Relaxed structures from a DFT study of interstitial O at the Σ5 (310)[001] symmetric tilt grain boundary in CsCl-type RhAl

They can include metastable forms and reference structures, such as a clean host or a free molecule. Learned potentials proposed many of the starting structures, and made any amorphous part.

A periodic cell (Al78ORh78), relaxed in r2SCAN with the first 24 atoms held:
157
Lattice="8.9356 0 0 0 9.419 0 0 0 25.4271" pbc="T T T"
Rh 0 4.357 0
Rh 2.979 4.357 0
Rh 5.957 4.357 0
Al 1.489 8.92 0
Al 4.468 8.92 0
Al 7.446 8.92 0
Rh 0 1.324 1.293
Rh 2.979 1.324 1.293
Rh 5.957 1.324 1.293
Al 1.489 6.071 1.302
Al 4.468 6.071 1.302
Al 7.446 6.071 1.302
Al 1.489 3.238 1.938
Al 4.468 3.238 1.938
Al 7.446 3.238 1.938
Al 1.489 3.238 23.49
Al 4.468 3.238 23.49
Al 7.446 3.238 23.49
Rh 0 1.324 24.134
Rh 2.979 1.324 24.134
Rh 5.957 1.324 24.134
Al 1.489 6.071 24.125
Al 4.468 6.071 24.125
Al 7.446 6.071 24.125
Rh 0 7.965 2.075
Rh 2.978 7.965 2.074
Rh 5.957 7.964 2.071
Al 1.489 0.453 3.055
Al 4.467 0.452 3.054
Al 7.446 0.452 3.054
Rh 0 5.111 3.056
Rh 2.978 5.11 3.055
Rh 5.957 5.11 3.056
Rh 0 2.364 4.017
Rh 2.977 2.364 4.017
Rh 5.957 2.363 4.016
Al 1.489 7.07 3.965
Al 4.467 7.069 3.963
Al 7.446 7.069 3.964
Al 1.489 4.218 4.947
Al 4.466 4.218 4.944
Al 7.447 4.218 4.944
Rh 0 8.948 4.948
Rh 2.978 8.948 4.947
Rh 5.957 8.945 4.942
Al 1.489 1.434 5.869
Al 4.466 1.433 5.866
Al 7.447 1.433 5.866
Rh 0 6.13 5.853
Rh 2.977 6.13 5.853
Rh 5.957 6.129 5.853
Rh -0.001 3.324 6.849
Rh 2.977 3.324 6.848
Rh 5.956 3.326 6.842
Al 1.488 8.017 6.836
Al 4.465 8.015 6.832
Al 7.447 8.016 6.832
Rh 0.004 0.498 7.737
Rh 2.973 0.497 7.736
Rh 5.956 0.497 7.733
Al 1.488 5.236 7.761
Al 4.465 5.236 7.755
Al 7.448 5.236 7.755
Al 1.489 2.386 8.742
Al 4.485 2.376 8.724
Al 7.427 2.376 8.725
Rh 2.977 7.09 8.693
Rh 5.956 7.085 8.685
Rh 8.934 7.09 8.693
Rh 2.982 4.342 9.648
Rh 5.956 4.341 9.641
Rh 8.93 4.341 9.649
Al 4.485 8.998 9.637
Al 7.427 8.998 9.638
Al 1.488 9.006 9.655
Rh 3.06 1.472 10.529
Rh 8.852 1.471 10.53
Rh 5.955 1.478 10.643
Al 1.488 6.23 10.783
Al 4.466 6.198 10.776
Al 7.446 6.198 10.776
Al 4.482 3.38 11.404
Al 7.428 3.38 11.404
Al 1.489 3.471 11.386
Rh 2.988 8.145 11.417
Rh 5.955 8.103 11.417
Rh 8.922 8.145 11.417
O 1.487 2.091 12.52
Al 4.507 0.498 12.73
Al 7.407 0.498 12.73
Rh 2.998 5.124 12.717
Rh 5.956 5.08 12.727
Rh 8.916 5.124 12.717
Al 1.49 0.321 12.818
Al 1.49 3.267 13.963
Al 4.474 3.315 14.005
Al 7.444 3.315 14.006
Rh 2.999 8.067 14.02
Rh 5.959 8.055 14.015
Rh 8.919 8.067 14.02
Al 1.49 6.149 14.655
Al 4.472 6.143 14.678
Al 7.445 6.143 14.678
Rh 5.959 1.425 14.819
Rh 3.048 1.404 14.891
Rh 8.869 1.404 14.893
Rh 0.01 4.271 15.755
Rh 2.97 4.271 15.754
Rh 5.958 4.281 15.775
Al 1.491 8.946 15.779
Al 4.488 8.932 15.798
Al 7.43 8.932 15.799
Al 1.49 2.328 16.683
Al 4.48 2.335 16.71
Al 7.437 2.335 16.71
Rh 0.004 7.035 16.741
Rh 2.978 7.034 16.74
Rh 5.959 7.03 16.751
Rh 0.004 0.449 17.699
Rh 2.976 0.448 17.699
Rh 5.958 0.454 17.695
Al 1.49 5.183 17.657
Al 4.46 5.182 17.66
Al 7.456 5.182 17.66
Rh 0.003 3.284 18.577
Rh 2.977 3.284 18.577
Rh 5.958 3.288 18.584
Al 1.49 7.975 18.599
Al 4.467 7.973 18.601
Al 7.449 7.973 18.601
Al 1.49 1.399 19.562
Al 4.467 1.4 19.564
Al 7.448 1.4 19.564
Rh 0.001 6.093 19.573
Rh 2.977 6.093 19.573
Rh 5.957 6.092 19.573
Al 1.49 4.19 20.482
Al 4.466 4.19 20.483
Al 7.449 4.19 20.483
Rh 0.001 8.918 20.486
Rh 2.979 8.918 20.486
Rh 5.957 8.918 20.485
Rh 0 2.341 21.41
Rh 2.978 2.341 21.41
Rh 5.957 2.342 21.41
Al 1.49 7.046 21.462
Al 4.469 7.046 21.462
Al 7.446 7.046 21.462
Al 1.49 0.439 22.376
Al 4.468 0.439 22.376
Al 7.446 0.439 22.376
Rh 0 5.097 22.373
Rh 2.979 5.097 22.373
Rh 5.957 5.096 22.372
Rh 0 7.957 23.353
Rh 2.978 7.957 23.353
Rh 5.957 7.958 23.354

A slab (Al78ORh78), relaxed in r2SCAN with the first 24 atoms held:
157
Lattice="8.9356 0 0 0 9.419 0 0 0 38.47" pbc="T T F"
Al 1.491 3.22 15.878
Al 4.47 3.22 15.878
Al 7.448 3.22 15.878
Rh 0.002 1.298 16.538
Rh 2.98 1.298 16.538
Rh 5.959 1.298 16.538
Al 1.491 6.065 16.52
Al 4.47 6.065 16.52
Al 7.448 6.065 16.52
Rh 0.002 4.334 17.822
Rh 2.98 4.334 17.822
Rh 5.959 4.334 17.822
Al 1.491 8.882 17.813
Al 4.47 8.882 17.813
Al 7.448 8.882 17.813
Rh 0.002 1.294 19.109
Rh 2.98 1.294 19.109
Rh 5.959 1.294 19.109
Al 1.491 6.041 19.126
Al 4.47 6.041 19.126
Al 7.448 6.041 19.126
Al 1.491 3.213 19.758
Al 4.47 3.213 19.758
Al 7.448 3.213 19.758
O 0.002 3.054 5.409
Al 1.428 3.218 6.421
Al 7.512 3.219 6.421
Al 4.469 3.184 6.512
Rh 2.959 1.392 7.334
Rh 5.979 1.391 7.334
Rh 0.001 1.287 7.4
Al 1.502 8.866 8.137
Al 4.469 8.916 8.117
Al 7.437 8.866 8.137
Rh 2.947 4.224 8.163
Rh 5.991 4.224 8.162
Rh 0.002 4.269 8.299
Al 1.488 2.383 9.106
Al 4.47 2.38 9.106
Al 7.45 2.383 9.106
Rh 0.001 7.096 9.147
Rh 2.99 7.11 9.133
Rh 5.948 7.11 9.133
Al 4.469 5.204 9.94
Al 1.517 5.231 10.01
Al 7.422 5.231 10.01
Rh 0.002 0.479 10.09
Rh 2.981 0.487 10.088
Rh 5.958 0.487 10.088
Al 1.494 7.98 10.949
Al 4.469 7.984 10.947
Al 7.445 7.98 10.949
Rh 0.002 3.298 11.032
Rh 2.984 3.307 11.006
Rh 5.956 3.307 11.005
Al 1.489 1.412 11.94
Al 4.469 1.41 11.941
Al 7.449 1.412 11.94
Rh 0.002 6.092 11.982
Rh 2.987 6.095 11.976
Rh 5.951 6.095 11.976
Al 1.493 4.202 12.874
Al 4.469 4.201 12.869
Al 7.446 4.201 12.874
Rh 0.001 8.923 12.856
Rh 2.98 8.922 12.863
Rh 5.958 8.922 12.863
Rh 0.001 2.343 13.826
Rh 2.981 2.342 13.82
Rh 5.957 2.342 13.82
Al 1.492 7.045 13.832
Al 4.469 7.049 13.838
Al 7.447 7.045 13.831
Al 1.489 0.436 14.751
Al 4.469 0.434 14.753
Al 7.45 0.436 14.751
Rh 0.002 5.089 14.784
Rh 2.981 5.089 14.782
Rh 5.958 5.089 14.782
Rh 0.002 7.951 15.73
Rh 2.979 7.951 15.739
Rh 5.961 7.951 15.738
Rh 0.001 7.935 19.904
Rh 2.98 7.934 19.902
Rh 5.957 7.935 19.902
Al 1.49 0.421 20.874
Al 4.469 0.421 20.874
Al 7.448 0.421 20.874
Rh 0.001 5.079 20.887
Rh 2.98 5.079 20.886
Rh 5.958 5.079 20.887
Rh 0.001 2.322 21.838
Rh 2.98 2.322 21.838
Rh 5.958 2.322 21.838
Al 1.491 7.028 21.795
Al 4.469 7.028 21.795
Al 7.448 7.028 21.795
Al 1.491 4.175 22.772
Al 4.47 4.174 22.772
Al 7.448 4.175 22.772
Rh 0.002 8.909 22.781
Rh 2.98 8.909 22.781
Rh 5.959 8.909 22.781
Al 1.491 1.39 23.691
Al 4.469 1.39 23.69
Al 7.448 1.39 23.691
Rh 0.002 6.085 23.698
Rh 2.981 6.085 23.698
Rh 5.959 6.085 23.698
Al 1.491 7.977 24.649
Al 4.47 7.977 24.649
Al 7.448 7.977 24.649
Rh 0.002 3.261 24.662
Rh 2.981 3.261 24.662
Rh 5.959 3.261 24.662
Rh 0.002 0.459 25.596
Rh 2.98 0.459 25.596
Rh 5.959 0.459 25.596
Al 1.491 5.152 25.598
Al 4.47 5.152 25.598
Al 7.448 5.152 25.598
Rh 0.002 7.049 26.519
Rh 2.98 7.049 26.519
Rh 5.959 7.049 26.519
Al 1.491 2.329 26.576
Al 4.47 2.33 26.576
Al 7.448 2.329 26.576
Rh 0.002 4.204 27.451
Rh 2.98 4.204 27.451
Rh 5.959 4.204 27.451
Al 1.491 8.969 27.481
Al 4.47 8.969 27.481
Al 7.448 8.969 27.481
Al 1.491 6.104 28.411
Al 4.469 6.104 28.411
Al 7.448 6.104 28.411
Rh 0.002 1.448 28.512
Rh 2.981 1.448 28.513
Rh 5.959 1.448 28.513
Rh 0.002 8.018 29.274
Rh 2.98 8.018 29.274
Rh 5.959 8.018 29.274
Al 1.491 3.328 29.484
Al 4.469 3.328 29.484
Al 7.448 3.328 29.484
Rh 0.001 5.221 30.193
Rh 2.98 5.221 30.193
Rh 5.958 5.221 30.193
Al 1.491 0.412 30.344
Al 4.47 0.412 30.344
Al 7.448 0.412 30.344
Al 1.491 6.961 31.217
Al 4.469 6.961 31.217
Al 7.448 6.961 31.217
Rh 0.002 8.766 31.982
Rh 2.981 8.766 31.982
Rh 5.959 8.766 31.982

A slab (Al78ORh78), relaxed in r2SCAN with the first 24 atoms held:
157
Lattice="8.9356 0 0 0 9.419 0 0 0 38.47" pbc="T T F"
Al 1.491 3.22 15.878
Al 4.47 3.22 15.878
Al 7.448 3.22 15.878
Rh 0.002 1.298 16.538
Rh 2.98 1.298 16.538
Rh 5.959 1.298 16.538
Al 1.491 6.065 16.52
Al 4.47 6.065 16.52
Al 7.448 6.065 16.52
Rh 0.002 4.334 17.822
Rh 2.98 4.334 17.822
Rh 5.959 4.334 17.822
Al 1.491 8.882 17.813
Al 4.47 8.882 17.813
Al 7.448 8.882 17.813
Rh 0.002 1.294 19.109
Rh 2.98 1.294 19.109
Rh 5.959 1.294 19.109
Al 1.491 6.041 19.126
Al 4.47 6.041 19.126
Al 7.448 6.041 19.126
Al 1.491 3.213 19.758
Al 4.47 3.213 19.758
Al 7.448 3.213 19.758
Al 4.47 3.207 6.507
Al 1.504 3.259 6.506
Al 7.437 3.258 6.506
O 0.002 8.705 7.024
Rh 2.972 1.395 7.34
Rh 5.968 1.395 7.338
Rh 0.002 1.504 7.302
Al 1.476 8.853 8.049
Al 7.463 8.853 8.049
Al 4.47 8.905 8.118
Rh 0.002 4.238 8.213
Rh 2.993 4.247 8.207
Rh 5.947 4.247 8.207
Al 1.493 2.381 9.124
Al 4.47 2.371 9.122
Al 7.447 2.381 9.123
Rh 2.971 7.122 9.132
Rh 5.966 7.122 9.132
Rh 0.001 7.025 9.211
Al 1.506 5.205 10.004
Al 4.47 5.239 9.988
Al 7.433 5.206 10.004
Rh 0.002 0.489 10.076
Rh 2.971 0.482 10.069
Rh 5.968 0.482 10.069
Al 1.491 7.995 10.947
Al 4.47 7.993 10.944
Al 7.447 7.995 10.947
Rh 0.002 3.31 11.023
Rh 2.984 3.308 11.013
Rh 5.956 3.308 11.012
Al 1.489 1.411 11.937
Al 4.47 1.404 11.926
Al 7.45 1.411 11.936
Rh 0.002 6.097 11.986
Rh 2.984 6.101 11.976
Rh 5.956 6.1 11.976
Al 1.493 4.202 12.876
Al 4.47 4.204 12.875
Al 7.446 4.202 12.876
Rh 0.002 8.922 12.87
Rh 2.979 8.925 12.858
Rh 5.96 8.925 12.858
Rh 0.001 2.341 13.821
Rh 2.982 2.342 13.818
Rh 5.957 2.342 13.818
Al 1.491 7.049 13.835
Al 7.448 7.049 13.835
Al 4.47 7.05 13.836
Al 4.47 0.437 14.749
Al 1.491 0.438 14.753
Al 7.448 0.438 14.753
Rh 0.001 5.093 14.78
Rh 2.981 5.091 14.782
Rh 5.958 5.092 14.782
Rh 0.002 7.951 15.741
Rh 2.981 7.951 15.735
Rh 5.959 7.951 15.736
Rh 0.001 7.935 19.902
Rh 2.98 7.935 19.902
Rh 5.958 7.935 19.903
Al 1.491 0.421 20.874
Al 4.469 0.422 20.874
Al 7.448 0.421 20.874
Rh 0.001 5.079 20.886
Rh 2.98 5.079 20.887
Rh 5.959 5.079 20.887
Rh 0.001 2.323 21.838
Rh 2.98 2.323 21.838
Rh 5.959 2.323 21.838
Al 1.491 7.028 21.795
Al 4.469 7.028 21.795
Al 7.448 7.028 21.795
Al 1.491 4.175 22.772
Al 4.47 4.175 22.772
Al 7.448 4.175 22.772
Rh 0.002 8.909 22.781
Rh 2.981 8.909 22.781
Rh 5.959 8.909 22.781
Al 1.491 1.391 23.691
Al 4.47 1.391 23.691
Al 7.448 1.391 23.691
Rh 0.002 6.085 23.698
Rh 2.981 6.085 23.698
Rh 5.959 6.085 23.699
Al 1.491 7.977 24.649
Al 4.47 7.977 24.65
Al 7.448 7.977 24.649
Rh 0.002 3.262 24.662
Rh 2.981 3.262 24.662
Rh 5.959 3.262 24.662
Rh 0.002 0.459 25.596
Rh 2.98 0.46 25.596
Rh 5.959 0.46 25.596
Al 1.491 5.153 25.599
Al 4.47 5.153 25.599
Al 7.448 5.153 25.599
Rh 0.002 7.049 26.519
Rh 2.98 7.049 26.519
Rh 5.959 7.049 26.519
Al 1.491 2.33 26.577
Al 4.47 2.33 26.577
Al 7.448 2.33 26.577
Rh 0.002 4.204 27.452
Rh 2.981 4.204 27.452
Rh 5.959 4.204 27.452
Al 1.491 8.97 27.481
Al 4.47 8.97 27.481
Al 7.448 8.97 27.481
Al 1.491 6.104 28.411
Al 4.469 6.104 28.411
Al 7.448 6.104 28.411
Rh 0.003 1.448 28.513
Rh 2.981 1.449 28.513
Rh 5.96 1.449 28.513
Rh 0.002 8.019 29.275
Rh 2.981 8.019 29.275
Rh 5.959 8.019 29.275
Al 1.491 3.329 29.484
Al 4.47 3.329 29.484
Al 7.448 3.329 29.484
Rh 0.001 5.222 30.194
Rh 2.98 5.222 30.194
Rh 5.958 5.222 30.194
Al 1.491 0.412 30.344
Al 4.47 0.412 30.344
Al 7.449 0.412 30.344
Al 1.491 6.962 31.218
Al 4.47 6.962 31.218
Al 7.448 6.962 31.218
Rh 0.002 8.767 31.982
Rh 2.981 8.767 31.982
Rh 5.959 8.767 31.982

A slab (Al78ORh78), relaxed in r2SCAN with the first 24 atoms held:
157
Lattice="8.9356 0 0 0 9.419 0 0 0 38.47" pbc="T T F"
Al 1.491 3.22 15.878
Al 4.47 3.22 15.878
Al 7.448 3.22 15.878
Rh 0.002 1.298 16.538
Rh 2.98 1.298 16.538
Rh 5.959 1.298 16.538
Al 1.491 6.065 16.52
Al 4.47 6.065 16.52
Al 7.448 6.065 16.52
Rh 0.002 4.334 17.822
Rh 2.98 4.334 17.822
Rh 5.959 4.334 17.822
Al 1.491 8.882 17.813
Al 4.47 8.882 17.813
Al 7.448 8.882 17.813
Rh 0.002 1.294 19.109
Rh 2.98 1.294 19.109
Rh 5.959 1.294 19.109
Al 1.491 6.041 19.126
Al 4.47 6.041 19.126
Al 7.448 6.041 19.126
Al 1.491 3.213 19.758
Al 4.47 3.213 19.758
Al 7.448 3.213 19.758
Al 1.492 3.184 6.507
Al 4.47 3.184 6.507
Al 7.449 3.184 6.507
Rh 0.002 1.374 7.342
Rh 2.981 1.374 7.342
Rh 5.959 1.374 7.342
Al 1.491 8.89 8.114
Al 4.47 8.889 8.114
Al 7.448 8.89 8.114
Rh 0.003 4.237 8.2
Rh 2.981 4.237 8.2
Rh 5.96 4.237 8.2
Al 1.491 2.374 9.122
Al 4.47 2.373 9.122
Al 7.448 2.374 9.122
Rh 0.001 7.11 9.134
Rh 2.979 7.11 9.135
Rh 5.958 7.11 9.135
Al 1.491 5.227 9.983
Al 4.47 5.227 9.983
Al 7.448 5.227 9.983
Rh 0.002 0.483 10.089
Rh 2.98 0.483 10.09
Rh 5.959 0.483 10.09
Al 1.491 7.981 10.947
Al 4.469 7.981 10.947
Al 7.448 7.981 10.947
Rh 0.002 3.311 11.01
Rh 2.981 3.311 11.01
Rh 5.959 3.311 11.01
Al 1.491 1.413 11.94
Al 4.469 1.413 11.94
Al 7.448 1.413 11.94
Rh 0.002 6.096 11.978
Rh 2.98 6.096 11.978
Rh 5.959 6.096 11.978
Al 1.491 4.203 12.873
Al 4.47 4.203 12.873
Al 7.448 4.203 12.873
Rh 0.002 8.922 12.862
Rh 2.98 8.922 12.862
Rh 5.958 8.922 12.862
Rh 0.002 2.344 13.82
Rh 2.98 2.344 13.82
Rh 5.958 2.344 13.82
Al 1.491 7.048 13.834
Al 4.469 7.047 13.834
Al 7.448 7.048 13.834
Al 1.491 0.436 14.751
Al 4.469 0.436 14.751
Al 7.448 0.436 14.751
Rh 0.002 5.09 14.783
Rh 2.98 5.09 14.783
Rh 5.959 5.09 14.783
Rh 0.002 7.951 15.736
Rh 2.981 7.951 15.736
Rh 5.959 7.951 15.736
Rh 0.001 7.935 19.901
Rh 2.979 7.935 19.903
Rh 5.958 7.935 19.903
Al 1.491 0.422 20.874
Al 4.469 0.421 20.874
Al 7.448 0.422 20.874
Rh 0.002 5.08 20.886
Rh 2.98 5.079 20.886
Rh 5.959 5.079 20.886
Rh 0.001 2.324 21.839
Rh 2.98 2.322 21.838
Rh 5.958 2.322 21.838
Al 1.491 7.029 21.795
Al 4.47 7.029 21.794
Al 7.448 7.029 21.795
Al 1.49 4.175 22.771
Al 4.47 4.176 22.768
Al 7.449 4.175 22.771
Rh 0.002 8.91 22.779
Rh 2.981 8.909 22.782
Rh 5.959 8.909 22.782
Al 1.491 1.389 23.692
Al 4.469 1.388 23.693
Al 7.448 1.389 23.692
Rh 0.002 6.087 23.697
Rh 2.981 6.086 23.697
Rh 5.959 6.086 23.697
Rh 0.002 3.264 24.664
Rh 2.983 3.263 24.658
Rh 5.957 3.263 24.659
Al 1.491 7.978 24.65
Al 4.47 7.977 24.652
Al 7.449 7.978 24.65
Rh 0.002 0.454 25.594
Rh 2.981 0.456 25.598
Rh 5.958 0.456 25.598
Al 1.49 5.155 25.596
Al 4.47 5.158 25.594
Al 7.449 5.155 25.596
Rh 2.979 7.049 26.521
Rh 5.96 7.049 26.521
Rh 0.002 7.052 26.519
Al 1.494 2.331 26.564
Al 4.47 2.329 26.573
Al 7.445 2.331 26.564
Rh 0.002 4.209 27.444
Rh 2.987 4.209 27.445
Rh 5.953 4.209 27.445
Al 1.489 8.96 27.492
Al 4.47 8.95 27.5
Al 7.45 8.96 27.492
Al 1.484 6.111 28.418
Al 4.47 6.117 28.419
Al 7.455 6.111 28.418
Rh 2.986 1.445 28.501
Rh 5.955 1.445 28.501
Rh 0.003 1.453 28.476
Rh 0.002 8.016 29.302
Rh 2.967 8.012 29.297
Rh 5.972 8.012 29.296
Al 1.515 3.317 29.429
Al 7.424 3.317 29.43
Al 4.47 3.342 29.488
Rh 0.002 5.11 30.132
Rh 2.971 5.241 30.189
Rh 5.967 5.241 30.189
Al 1.5 0.445 30.332
Al 4.47 0.403 30.334
Al 7.44 0.445 30.332
Al 4.47 6.949 31.249
Al 1.425 6.939 31.359
Al 7.514 6.94 31.358
Rh 2.973 8.765 31.977
Rh 5.967 8.766 31.977
Rh 0.002 8.97 31.956
O 0.001 6.112 32.095

A slab (Al78ORh78), relaxed in r2SCAN with the first 24 atoms held:
157
Lattice="8.9356 0 0 0 9.419 0 0 0 38.47" pbc="T T F"
Al 1.491 3.22 15.878
Al 4.47 3.22 15.878
Al 7.448 3.22 15.878
Rh 0.002 1.298 16.538
Rh 2.98 1.298 16.538
Rh 5.959 1.298 16.538
Al 1.491 6.065 16.52
Al 4.47 6.065 16.52
Al 7.448 6.065 16.52
Rh 0.002 4.334 17.822
Rh 2.98 4.334 17.822
Rh 5.959 4.334 17.822
Al 1.491 8.882 17.813
Al 4.47 8.882 17.813
Al 7.448 8.882 17.813
Rh 0.002 1.294 19.109
Rh 2.98 1.294 19.109
Rh 5.959 1.294 19.109
Al 1.491 6.041 19.126
Al 4.47 6.041 19.126
Al 7.448 6.041 19.126
Al 1.491 3.213 19.758
Al 4.47 3.213 19.758
Al 7.448 3.213 19.758
Al 1.492 3.185 6.507
Al 4.47 3.185 6.507
Al 7.449 3.185 6.507
Rh 0.002 1.375 7.342
Rh 2.98 1.375 7.342
Rh 5.959 1.375 7.342
Al 1.491 8.89 8.114
Al 4.469 8.89 8.114
Al 7.448 8.89 8.114
Rh 0.003 4.237 8.2
Rh 2.981 4.237 8.2
Rh 5.96 4.237 8.2
Al 1.491 2.374 9.122
Al 4.47 2.374 9.122
Al 7.448 2.374 9.122
Rh 0.001 7.11 9.134
Rh 2.979 7.11 9.134
Rh 5.958 7.11 9.134
Al 1.491 5.228 9.983
Al 4.47 5.228 9.983
Al 7.448 5.228 9.983
Rh 0.002 0.483 10.089
Rh 2.98 0.483 10.089
Rh 5.958 0.483 10.089
Al 1.491 7.982 10.946
Al 4.469 7.982 10.946
Al 7.448 7.982 10.946
Rh 0.002 3.311 11.01
Rh 2.981 3.311 11.01
Rh 5.959 3.311 11.01
Al 1.491 1.413 11.94
Al 4.469 1.413 11.94
Al 7.448 1.413 11.94
Rh 0.002 6.096 11.978
Rh 2.98 6.096 11.978
Rh 5.959 6.096 11.978
Al 1.491 4.204 12.873
Al 4.47 4.204 12.873
Al 7.448 4.204 12.873
Rh 0.001 8.923 12.862
Rh 2.98 8.923 12.862
Rh 5.958 8.923 12.862
Rh 0.001 2.344 13.82
Rh 2.98 2.344 13.82
Rh 5.958 2.344 13.82
Al 1.491 7.048 13.834
Al 4.469 7.048 13.834
Al 7.448 7.048 13.834
Al 1.491 0.436 14.751
Al 4.469 0.436 14.751
Al 7.448 0.436 14.751
Rh 0.002 5.09 14.783
Rh 2.98 5.09 14.783
Rh 5.959 5.09 14.783
Rh 0.002 7.951 15.735
Rh 2.981 7.951 15.736
Rh 5.959 7.951 15.735
Rh 0.002 7.934 19.899
Rh 2.98 7.934 19.903
Rh 5.957 7.934 19.9
Al 1.492 0.422 20.874
Al 4.468 0.422 20.874
Al 7.448 0.421 20.873
Rh 0.002 5.08 20.886
Rh 2.98 5.08 20.887
Rh 5.958 5.08 20.886
Rh 0.002 2.324 21.834
Rh 2.98 2.324 21.837
Rh 5.958 2.325 21.834
Al 1.492 7.028 21.797
Al 4.468 7.028 21.797
Al 7.448 7.028 21.795
Al 1.491 4.177 22.776
Al 4.47 4.177 22.776
Al 7.448 4.176 22.774
Rh 0.003 8.908 22.769
Rh 2.98 8.91 22.78
Rh 5.957 8.908 22.77
Al 1.492 1.393 23.692
Al 4.469 1.393 23.692
Al 7.448 1.392 23.687
Rh 0.002 6.087 23.699
Rh 2.98 6.086 23.702
Rh 5.959 6.087 23.699
Al 1.489 7.981 24.649
Al 4.471 7.981 24.649
Al 7.448 7.982 24.645
Rh -0.001 3.263 24.657
Rh 2.98 3.267 24.661
Rh 5.961 3.263 24.657
Rh 2.98 0.462 25.594
Rh 5.961 0.458 25.572
Rh 8.935 0.458 25.572
Al 1.478 5.149 25.614
Al 4.482 5.149 25.614
Al 7.448 5.153 25.607
Rh 2.98 7.053 26.513
Rh 5.963 7.062 26.519
Rh 8.932 7.063 26.518
Al 1.486 2.335 26.572
Al 4.474 2.335 26.572
Al 7.448 2.337 26.591
Rh 2.98 4.205 27.448
Rh 5.966 4.208 27.451
Rh 8.929 4.208 27.451
Al 1.478 8.977 27.481
Al 4.481 8.977 27.481
Al 7.448 8.994 27.494
Al 1.48 6.116 28.395
Al 4.48 6.116 28.395
Al 7.448 6.1 28.405
Rh 2.981 1.444 28.501
Rh 5.938 1.45 28.465
Rh 0.023 1.451 28.465
Rh 2.98 8.015 29.265
Rh 5.976 8.035 29.293
Rh 8.92 8.036 29.293
Al 1.48 3.317 29.453
Al 4.48 3.317 29.452
Al 7.449 3.171 30.038
Rh 0.002 5.208 30.168
Rh 2.979 5.212 30.167
Rh 5.957 5.208 30.168
Al 1.48 0.403 30.319
Al 4.48 0.403 30.319
Al 7.448 0.491 30.481
Al 1.5 6.926 31.2
Al 4.461 6.926 31.2
Al 7.447 6.949 31.203
O 7.447 2.007 31.333
Rh 0.057 8.677 32.011
Rh 5.904 8.677 32.012
Rh 2.98 8.767 31.956
